Relaxed structures from a DFT study of the reaction HfCl4 → HfCl3* + Cl* (dissociative adsorption) on bare Si(100), with buckled dimers (p(2×2))

They can include metastable forms and reference structures, such as a clean host or a free molecule. Learned potentials proposed many of the starting structures, and made any amorphous part.

A slab (H16Si56), relaxed in r2SCAN+rVV10 with the first 32 atoms held:
72
Lattice="10.8715 0 0 0 10.8715 0 0 0 27.5" pbc="T T F"
H 0.814 0.797 6.007
H 6.227 0.815 6
H 1.92 1.904 6.007
H 7.338 1.927 6
H 3.515 3.532 6.007
H 8.969 3.509 6
H 4.622 4.638 6.007
H 10.08 4.62 6
H 6.25 6.233 6.007
H 0.791 6.251 6
H 7.356 7.339 6.007
H 1.903 7.362 6
H 3.533 8.945 6
H 8.951 8.968 6.007
H 4.644 10.056 6
H 10.057 10.074 6.007
Si 0 0 6.928
Si 5.436 0 6.928
Si 2.718 2.718 6.928
Si 8.154 2.718 6.928
Si 0 5.436 6.928
Si 5.436 5.436 6.928
Si 2.718 8.154 6.928
Si 8.154 8.154 6.928
Si 4.077 1.359 8.287
Si 9.513 1.359 8.287
Si 1.359 4.077 8.287
Si 6.795 4.077 8.287
Si 4.077 6.795 8.287
Si 9.513 6.795 8.287
Si 1.359 9.513 8.287
Si 6.795 9.513 8.287
Si 8.144 0.009 9.645
Si 5.483 2.67 9.642
Si 10.824 2.766 9.642
Si 2.709 5.445 9.645
Si 8.163 5.427 9.646
Si 0.048 8.106 9.642
Si 5.388 8.201 9.642
Si 2.727 10.862 9.645
Si 1.335 1.384 10.899
Si 4.101 4.053 10.9
Si 6.771 6.819 10.901
Si 9.537 9.489 10.9
Si 6.817 1.337 11.101
Si 9.49 4.099 11.101
Si 1.381 6.772 11.101
Si 4.055 9.535 11.101
Si 0.002 0 12.225
Si 2.718 2.718 12.225
Si 5.435 5.436 12.226
Si 8.154 8.155 12.227
Si 5.434 0 12.509
Si 8.153 2.717 12.509
Si 0.001 5.436 12.509
Si 2.718 8.154 12.508
Si 9.665 1.36 13.759
Si 4.077 1.511 13.761
Si 1.357 3.924 13.76
Si 6.643 4.074 13.76
Si 4.226 6.794 13.762
Si 9.515 6.946 13.76
Si 6.794 9.362 13.762
Si 1.207 9.513 13.761
Si 2.016 0.702 14.496
Si 3.418 4.734 14.494
Si 7.455 6.134 14.489
Si 8.854 10.171 14.492
Si 0.443 2.274 15.22
Si 4.991 3.162 15.219
Si 5.884 7.705 15.214
Si 10.426 8.6 15.217

A slab (Cl4H16HfSi56), relaxed in r2SCAN+rVV10 with the first 32 atoms held:
77
Lattice="10.8715 0 0 0 10.8715 0 0 0 27.5" pbc="T T F"
H 0.814 0.797 6.007
H 6.227 0.815 6
H 1.92 1.904 6.007
H 7.338 1.927 6
H 3.515 3.532 6.007
H 8.969 3.509 6
H 4.622 4.638 6.007
H 10.08 4.62 6
H 6.25 6.233 6.007
H 0.791 6.251 6
H 7.356 7.339 6.007
H 1.903 7.362 6
H 3.533 8.945 6
H 8.951 8.968 6.007
H 4.644 10.056 6
H 10.057 10.074 6.007
Si 0 0 6.928
Si 5.436 0 6.928
Si 2.718 2.718 6.928
Si 8.154 2.718 6.928
Si 0 5.436 6.928
Si 5.436 5.436 6.928
Si 2.718 8.154 6.928
Si 8.154 8.154 6.928
Si 4.077 1.359 8.287
Si 9.513 1.359 8.287
Si 1.359 4.077 8.287
Si 6.795 4.077 8.287
Si 4.077 6.795 8.287
Si 9.513 6.795 8.287
Si 1.359 9.513 8.287
Si 6.795 9.513 8.287
Si 8.145 0.01 9.645
Si 5.479 2.678 9.64
Si 10.826 2.764 9.645
Si 2.708 5.445 9.644
Si 8.169 5.42 9.645
Si 0.04 8.111 9.641
Si 5.393 8.197 9.642
Si 2.725 10.864 9.646
Si 1.335 1.383 10.908
Si 4.098 4.057 10.908
Si 6.778 6.812 10.897
Si 9.533 9.492 10.908
Si 6.82 1.349 11.089
Si 9.496 4.094 11.109
Si 1.369 6.769 11.089
Si 4.056 9.533 11.095
Si 2.72 2.716 12.238
Si 5.461 5.415 12.22
Si 8.174 8.128 12.22
Si 0.002 10.869 12.239
Si 5.428 0.024 12.487
Si 8.154 2.711 12.516
Si 0.007 5.436 12.517
Si 2.695 8.161 12.487
Si 4.161 6.745 13.701
Si 6.846 9.43 13.7
Si 9.672 1.363 13.776
Si 4.079 1.51 13.773
Si 1.356 3.918 13.775
Si 6.655 4.089 13.756
Si 9.501 6.934 13.756
Si 1.209 9.51 13.774
Si 2.026 0.692 14.515
Si 3.428 4.684 14.509
Si 8.906 10.163 14.508
Si 7.62 5.969 14.794
Si 5.949 7.643 14.932
Si 0.451 2.268 15.231
Si 5.023 3.147 15.221
Si 10.441 8.566 15.221
Cl 7.859 5.727 16.942
Hf 5.883 7.682 17.621
Cl 4.245 9.317 17.617
Cl 4.785 5.877 18.57
Cl 7.669 8.767 18.62

A slab (Cl4H16HfSi56), relaxed in r2SCAN+rVV10 with the first 32 atoms held:
77
Lattice="10.8715 0 0 0 10.8715 0 0 0 27.5" pbc="T T F"
H 0.814 0.797 6.007
H 6.227 0.815 6
H 1.92 1.904 6.007
H 7.338 1.927 6
H 3.515 3.532 6.007
H 8.969 3.509 6
H 4.622 4.638 6.007
H 10.08 4.62 6
H 6.25 6.233 6.007
H 0.791 6.251 6
H 7.356 7.339 6.007
H 1.903 7.362 6
H 3.533 8.945 6
H 8.951 8.968 6.007
H 4.644 10.056 6
H 10.057 10.074 6.007
Si 0 0 6.928
Si 5.436 0 6.928
Si 2.718 2.718 6.928
Si 8.154 2.718 6.928
Si 0 5.436 6.928
Si 5.436 5.436 6.928
Si 2.718 8.154 6.928
Si 8.154 8.154 6.928
Si 4.077 1.359 8.287
Si 9.513 1.359 8.287
Si 1.359 4.077 8.287
Si 6.795 4.077 8.287
Si 4.077 6.795 8.287
Si 9.513 6.795 8.287
Si 1.359 9.513 8.287
Si 6.795 9.513 8.287
Si 8.14 0.006 9.645
Si 5.481 2.668 9.637
Si 10.833 2.76 9.649
Si 2.712 5.444 9.65
Si 8.183 5.416 9.637
Si 0.032 8.111 9.642
Si 5.389 8.201 9.639
Si 2.719 0.005 9.65
Si 1.343 1.399 10.936
Si 4.098 4.035 10.907
Si 6.788 6.807 10.87
Si 9.525 9.492 10.917
Si 6.815 1.338 11.092
Si 9.505 4.095 11.108
Si 1.363 6.774 11.087
Si 4.052 9.545 11.089
Si 5.475 5.423 12.177
Si 8.126 8.145 12.229
Si 10.864 10.869 12.24
Si 2.708 2.747 12.279
Si 5.408 0.032 12.5
Si 8.161 2.707 12.498
Si 0.021 5.425 12.526
Si 2.69 8.171 12.469
Si 4.163 6.711 13.594
Si 9.522 6.945 13.75
Si 6.789 9.417 13.736
Si 9.665 1.367 13.776
Si 4.083 1.538 13.795
Si 1.414 3.973 13.822
Si 6.63 4.027 13.753
Si 1.212 9.528 13.763
Si 2.033 0.712 14.514
Si 7.525 6.019 14.482
Si 8.853 10.183 14.519
Si 3.349 4.905 14.838
Si 5.847 7.628 14.967
Si 0.457 2.283 15.208
Si 10.421 8.602 15.205
Si 5.002 3.174 15.275
Cl 2.999 5.944 16.749
Cl 2.828 9.352 17.317
Hf 4.759 8.058 17.425
Cl 6.333 9.721 17.755
Cl 5.243 6.666 19.205

A slab (Cl4H16HfSi56), relaxed in r2SCAN+rVV10 with the first 32 atoms held:
77
Lattice="10.8715 0 0 0 10.8715 0 0 0 27.5" pbc="T T F"
H 0.814 0.797 6.007
H 6.227 0.815 6
H 1.92 1.904 6.007
H 7.338 1.927 6
H 3.515 3.532 6.007
H 8.969 3.509 6
H 4.622 4.638 6.007
H 10.08 4.62 6
H 6.25 6.233 6.007
H 0.791 6.251 6
H 7.356 7.339 6.007
H 1.903 7.362 6
H 3.533 8.945 6
H 8.951 8.968 6.007
H 4.644 10.056 6
H 10.057 10.074 6.007
Si 0 0 6.928
Si 5.436 0 6.928
Si 2.718 2.718 6.928
Si 8.154 2.718 6.928
Si 0 5.436 6.928
Si 5.436 5.436 6.928
Si 2.718 8.154 6.928
Si 8.154 8.154 6.928
Si 4.077 1.359 8.287
Si 9.513 1.359 8.287
Si 1.359 4.077 8.287
Si 6.795 4.077 8.287
Si 4.077 6.795 8.287
Si 9.513 6.795 8.287
Si 1.359 9.513 8.287
Si 6.795 9.513 8.287
Si 2.722 0.002 9.65
Si 8.141 0.005 9.648
Si 5.483 2.665 9.638
Si 10.832 2.761 9.646
Si 2.709 5.448 9.646
Si 8.184 5.417 9.637
Si 0.029 8.113 9.645
Si 5.391 8.199 9.64
Si 1.346 1.399 10.928
Si 4.1 4.045 10.895
Si 6.795 6.813 10.874
Si 9.521 9.49 10.927
Si 6.814 1.332 11.098
Si 9.505 4.093 11.107
Si 1.36 6.773 11.088
Si 4.056 9.542 11.09
Si 0 0.002 12.239
Si 5.481 5.419 12.169
Si 2.714 2.755 12.26
Si 8.121 8.149 12.253
Si 5.413 0.018 12.51
Si 8.162 2.704 12.498
Si 0.015 5.427 12.528
Si 2.694 8.167 12.467
Si 4.192 6.727 13.588
Si 6.633 4.027 13.747
Si 9.668 1.364 13.773
Si 4.076 1.537 13.769
Si 1.409 3.967 13.812
Si 9.507 6.929 13.768
Si 6.77 9.396 13.78
Si 1.217 9.524 13.763
Si 2.029 0.716 14.502
Si 7.487 6.033 14.495
Si 8.847 10.18 14.517
Si 3.386 4.873 14.765
Si 5.813 7.624 15.048
Si 0.456 2.285 15.218
Si 10.42 8.602 15.199
Si 5.011 3.152 15.263
Cl 3.048 5.919 16.771
Cl 4.204 10.164 16.836
Hf 4.45 7.959 17.526
Cl 6.396 7.699 18.713
Cl 2.832 7.944 19.216

A slab (Cl4H16HfSi56), relaxed in r2SCAN+rVV10 with the first 32 atoms held:
77
Lattice="10.8715 0 0 0 10.8715 0 0 0 27.5" pbc="T T F"
H 0.814 0.798 6.007
H 6.227 0.815 6
H 1.92 1.904 6.007
H 7.338 1.927 6
H 3.515 3.532 6.007
H 8.969 3.509 6
H 4.622 4.638 6.007
H 10.08 4.62 6
H 6.25 6.233 6.007
H 0.791 6.251 6
H 7.356 7.339 6.007
H 1.903 7.362 6
H 3.533 8.945 6
H 8.951 8.968 6.007
H 4.644 10.056 6
H 10.057 10.074 6.007
Si 0 0 6.928
Si 5.436 0 6.928
Si 2.718 2.718 6.928
Si 8.154 2.718 6.928
Si 0 5.436 6.928
Si 5.436 5.436 6.928
Si 2.718 8.154 6.928
Si 8.154 8.154 6.928
Si 4.077 1.359 8.287
Si 9.513 1.359 8.287
Si 1.359 4.077 8.287
Si 6.795 4.077 8.287
Si 4.077 6.795 8.287
Si 9.513 6.795 8.287
Si 1.359 9.513 8.287
Si 6.795 9.513 8.287
Si 8.145 0.01 9.644
Si 5.479 2.679 9.64
Si 10.826 2.764 9.645
Si 2.708 5.445 9.644
Si 8.17 5.42 9.644
Si 0.04 8.111 9.64
Si 5.393 8.197 9.642
Si 2.725 10.865 9.646
Si 1.335 1.383 10.908
Si 4.098 4.057 10.908
Si 6.778 6.812 10.896
Si 9.533 9.493 10.908
Si 6.82 1.349 11.089
Si 9.495 4.094 11.109
Si 1.369 6.77 11.088
Si 4.057 9.533 11.094
Si 2.721 2.716 12.237
Si 5.462 5.416 12.219
Si 8.174 8.129 12.219
Si 0.002 10.87 12.237
Si 5.428 0.024 12.486
Si 8.154 2.711 12.516
Si 0.007 5.436 12.516
Si 2.694 8.162 12.486
Si 4.16 6.744 13.698
Si 6.845 9.429 13.699
Si 9.672 1.363 13.775
Si 4.079 1.509 13.773
Si 1.354 3.917 13.774
Si 6.656 4.09 13.756
Si 9.501 6.935 13.755
Si 1.209 9.511 13.772
Si 2.025 0.693 14.514
Si 3.426 4.682 14.505
Si 8.906 10.163 14.507
Si 7.62 5.97 14.793
Si 5.946 7.641 14.93
Si 0.449 2.268 15.233
Si 5.023 3.148 15.219
Si 10.442 8.567 15.219
Cl 7.86 5.733 16.942
Hf 5.913 7.715 17.619
Cl 4.282 9.358 17.609
Cl 4.826 5.937 18.63
Cl 7.721 8.815 18.56

A slab (Cl4H16HfSi56), relaxed in r2SCAN+rVV10 with the first 32 atoms held:
77
Lattice="10.8715 0 0 0 10.8715 0 0 0 27.5" pbc="T T F"
H 0.814 0.797 6.007
H 6.227 0.815 6
H 1.92 1.904 6.007
H 7.338 1.927 6
H 3.515 3.532 6.007
H 8.969 3.509 6
H 4.622 4.638 6.007
H 10.08 4.62 6
H 6.25 6.233 6.007
H 0.791 6.251 6
H 7.356 7.339 6.007
H 1.903 7.362 6
H 3.533 8.945 6
H 8.951 8.968 6.007
H 4.644 10.056 6
H 10.057 10.074 6.007
Si 0 0 6.928
Si 5.436 0 6.928
Si 2.718 2.718 6.928
Si 8.154 2.718 6.928
Si 0 5.436 6.928
Si 5.436 5.436 6.928
Si 2.718 8.154 6.928
Si 8.154 8.154 6.928
Si 4.077 1.359 8.287
Si 9.513 1.359 8.287
Si 1.359 4.077 8.287
Si 6.795 4.077 8.287
Si 4.077 6.795 8.287
Si 9.513 6.795 8.287
Si 1.359 9.513 8.287
Si 6.795 9.513 8.287
Si 8.135 0.031 9.642
Si 5.476 2.674 9.65
Si 10.841 2.743 9.639
Si 8.159 5.414 9.647
Si 2.703 5.453 9.64
Si 0.031 8.139 9.646
Si 5.401 8.182 9.639
Si 2.751 10.841 9.653
Si 1.352 1.355 10.906
Si 4.106 4.08 10.905
Si 6.763 6.795 10.911
Si 9.52 9.53 10.914
Si 6.794 1.332 11.115
Si 9.469 4.043 11.08
Si 1.397 6.821 11.077
Si 4.097 9.522 11.113
Si 2.738 2.705 12.196
Si 8.063 8.239 12.178
Si 10.825 0.074 12.259
Si 5.39 5.471 12.256
Si 10.853 5.449 12.38
Si 8.133 2.678 12.538
Si 2.779 8.145 12.524
Si 5.498 10.807 12.56
Si 9.398 6.904 13.523
Si 1.423 4.025 13.596
Si 4.068 1.465 13.737
Si 6.669 4.151 13.715
Si 1.285 9.589 13.704
Si 9.506 1.205 13.843
Si 4.233 6.761 13.833
Si 6.919 9.369 13.877
Si 2.003 0.779 14.526
Si 7.59 6.05 14.726
Si 10.21 8.743 14.711
Si 0.345 2.381 15.039
Si 4.815 3.339 14.968
Si 3.084 5.047 15.041
Si 5.917 7.697 15.299
Si 8.573 10.396 15.3
Hf 0.697 4.818 16.247
Cl 8.95 4.979 16.361
Cl 0.458 7.388 16.382
Cl 5.383 2.759 16.877
Cl 1.259 4.25 18.378

A slab (Cl4H16HfSi56), relaxed in r2SCAN+rVV10 with the first 32 atoms held:
77
Lattice="10.8715 0 0 0 10.8715 0 0 0 27.5" pbc="T T F"
H 0.814 0.797 6.007
H 6.227 0.815 6
H 1.92 1.904 6.007
H 7.338 1.927 6
H 3.515 3.532 6.007
H 8.969 3.509 6
H 4.622 4.638 6.007
H 10.08 4.62 6
H 6.25 6.233 6.007
H 0.791 6.251 6
H 7.356 7.339 6.007
H 1.903 7.362 6
H 3.533 8.945 6
H 8.951 8.968 6.007
H 4.644 10.056 6
H 10.057 10.074 6.007
Si 0 0 6.928
Si 5.436 0 6.928
Si 2.718 2.718 6.928
Si 8.154 2.718 6.928
Si 0 5.436 6.928
Si 5.436 5.436 6.928
Si 2.718 8.154 6.928
Si 8.154 8.154 6.928
Si 4.077 1.359 8.287
Si 9.513 1.359 8.287
Si 1.359 4.077 8.287
Si 6.795 4.077 8.287
Si 4.077 6.795 8.287
Si 9.513 6.795 8.287
Si 1.359 9.513 8.287
Si 6.795 9.513 8.287
Si 8.139 0.03 9.643
Si 5.479 2.673 9.642
Si 10.839 2.744 9.643
Si 2.698 5.452 9.638
Si 0.03 8.136 9.639
Si 5.406 8.18 9.642
Si 8.158 5.416 9.654
Si 2.748 10.844 9.652
Si 1.348 1.354 10.912
Si 4.1 4.07 10.891
Si 6.772 6.803 10.929
Si 9.53 9.53 10.911
Si 6.808 1.347 11.109
Si 9.471 4.046 11.09
Si 1.373 6.806 11.072
Si 4.099 9.525 11.105
Si 2.731 2.709 12.193
Si 5.384 5.457 12.246
Si 8.095 8.238 12.199
Si 10.823 0.072 12.267
Si 10.842 5.44 12.41
Si 2.751 8.147 12.487
Si 5.506 10.828 12.535
Si 8.147 2.68 12.557
Si 1.438 4.029 13.612
Si 9.409 6.901 13.59
Si 4.079 1.465 13.717
Si 6.65 4.127 13.738
Si 1.264 9.552 13.691
Si 4.172 6.745 13.782
Si 9.51 1.192 13.869
Si 6.954 9.439 13.854
Si 2.042 0.716 14.49
Si 7.401 6.179 14.523
Si 10.27 8.678 14.838
Si 0.411 2.323 15.02
Si 4.786 3.337 14.976
Si 3.08 5.062 15.051
Si 5.844 7.76 15.151
Si 8.596 10.389 15.347
Hf 0.764 4.618 16.385
Cl 0.486 7.474 16.42
Cl 9.257 4.811 16.502
Cl 5.354 2.735 16.877
Cl 1.503 4.007 18.453

A slab (Cl4H16HfSi56), relaxed in r2SCAN+rVV10 with the first 32 atoms held:
77
Lattice="10.8715 0 0 0 10.8715 0 0 0 27.5" pbc="T T F"
H 0.814 0.797 6.007
H 6.227 0.815 6
H 1.92 1.904 6.007
H 7.338 1.927 6
H 3.515 3.532 6.007
H 8.969 3.509 6
H 4.622 4.638 6.007
H 10.08 4.62 6
H 6.25 6.233 6.007
H 0.791 6.251 6
H 7.356 7.339 6.007
H 1.903 7.362 6
H 3.533 8.945 6
H 8.951 8.968 6.007
H 4.644 10.056 6
H 10.057 10.074 6.007
Si 0 0 6.928
Si 5.436 0 6.928
Si 2.718 2.718 6.928
Si 8.154 2.718 6.928
Si 0 5.436 6.928
Si 5.436 5.436 6.928
Si 2.718 8.154 6.928
Si 8.154 8.154 6.928
Si 4.077 1.359 8.287
Si 9.513 1.359 8.287
Si 1.359 4.077 8.287
Si 6.795 4.077 8.287
Si 4.077 6.795 8.287
Si 9.513 6.795 8.287
Si 1.359 9.513 8.287
Si 6.795 9.513 8.287
Si 8.141 0.027 9.644
Si 5.481 2.676 9.641
Si 10.84 2.747 9.643
Si 8.158 5.417 9.65
Si 2.697 5.455 9.64
Si 0.028 8.14 9.648
Si 5.405 8.175 9.643
Si 2.748 10.836 9.646
Si 1.359 1.354 10.896
Si 4.103 4.074 10.888
Si 6.765 6.79 10.928
Si 9.527 9.532 10.928
Si 6.814 1.351 11.104
Si 9.486 4.072 11.088
Si 1.367 6.803 11.082
Si 4.079 9.502 11.103
Si 2.73 2.717 12.176
Si 8.1 8.208 12.208
Si 10.84 0.083 12.27
Si 5.372 5.459 12.26
Si 10.86 5.441 12.447
Si 8.158 2.713 12.532
Si 2.744 8.116 12.517
Si 5.485 10.822 12.495
Si 1.45 4.005 13.631
Si 4.081 1.449 13.673
Si 6.669 4.136 13.729
Si 9.416 6.885 13.671
Si 1.29 9.56 13.733
Si 9.563 1.288 13.847
Si 4.152 6.705 13.838
Si 6.889 9.41 13.811
Si 2.034 0.747 14.466
Si 7.373 6.199 14.545
Si 10.057 8.947 14.537
Si 4.835 3.276 14.946
Si 0.454 2.341 15.069
Si 3.119 4.941 15.064
Si 5.817 7.773 15.184
Si 8.501 10.504 15.205
Cl 9.333 4.579 16.421
Hf 0.867 4.661 16.597
Cl 0.843 7.051 16.557
Cl 5.432 2.627 16.823
Cl 1.533 3.975 18.674

A slab (Cl4H16HfSi56), relaxed in r2SCAN+rVV10 with the first 32 atoms held:
77
Lattice="10.8715 0 0 0 10.8715 0 0 0 27.5" pbc="T T F"
H 0.814 0.798 6.007
H 6.227 0.815 6
H 1.92 1.904 6.007
H 7.338 1.927 6
H 3.515 3.532 6.007
H 8.969 3.509 6
H 4.622 4.638 6.007
H 10.08 4.62 6
H 6.25 6.233 6.007
H 0.791 6.251 6
H 7.356 7.339 6.007
H 1.903 7.362 6
H 3.533 8.945 6
H 8.951 8.968 6.007
H 4.644 10.056 6
H 10.057 10.074 6.007
Si 0 0 6.928
Si 5.436 0 6.928
Si 2.718 2.718 6.928
Si 8.154 2.718 6.928
Si 0 5.436 6.928
Si 5.436 5.436 6.928
Si 2.718 8.154 6.928
Si 8.154 8.154 6.928
Si 4.077 1.359 8.287
Si 9.513 1.359 8.287
Si 1.359 4.077 8.287
Si 6.795 4.077 8.287
Si 4.077 6.795 8.287
Si 9.513 6.795 8.287
Si 1.359 9.513 8.287
Si 6.795 9.513 8.287
Si 2.724 0.002 9.649
Si 5.479 2.668 9.637
Si 10.842 2.76 9.644
Si 8.184 5.42 9.642
Si 2.697 5.455 9.637
Si 5.395 8.197 9.64
Si 8.142 10.869 9.648
Si 0.029 8.113 9.65
Si 1.341 1.388 10.931
Si 4.073 4.04 10.875
Si 6.789 6.81 10.888
Si 9.507 9.473 10.935
Si 6.816 1.332 11.092
Si 9.526 4.105 11.099
Si 1.37 6.784 11.098
Si 4.057 9.538 11.086
Si 5.427 5.423 12.143
Si 10.854 10.867 12.228
Si 2.688 2.772 12.258
Si 8.107 8.14 12.288
Si 5.427 0.004 12.504
Si 8.193 2.696 12.466
Si 0.031 5.433 12.539
Si 2.714 8.172 12.484
Si 6.718 4.119 13.64
Si 4.181 6.706 13.625
Si 4.028 1.486 13.73
Si 1.212 9.54 13.743
Si 9.676 1.368 13.77
Si 1.443 3.997 13.834
Si 9.561 6.955 13.8
Si 6.758 9.392 13.817
Si 1.977 0.725 14.524
Si 7.514 6.13 14.468
Si 8.841 10.194 14.511
Si 4.906 3.332 14.926
Si 3.228 5.041 15.021
Si 5.836 7.619 15.101
Si 0.439 2.319 15.218
Si 10.436 8.648 15.204
Cl 3.31 9.304 16.602
Cl 5.567 2.712 16.794
Hf 3.621 6.965 16.922
Cl 1.495 6.55 17.778
Cl 5.014 6.259 18.608
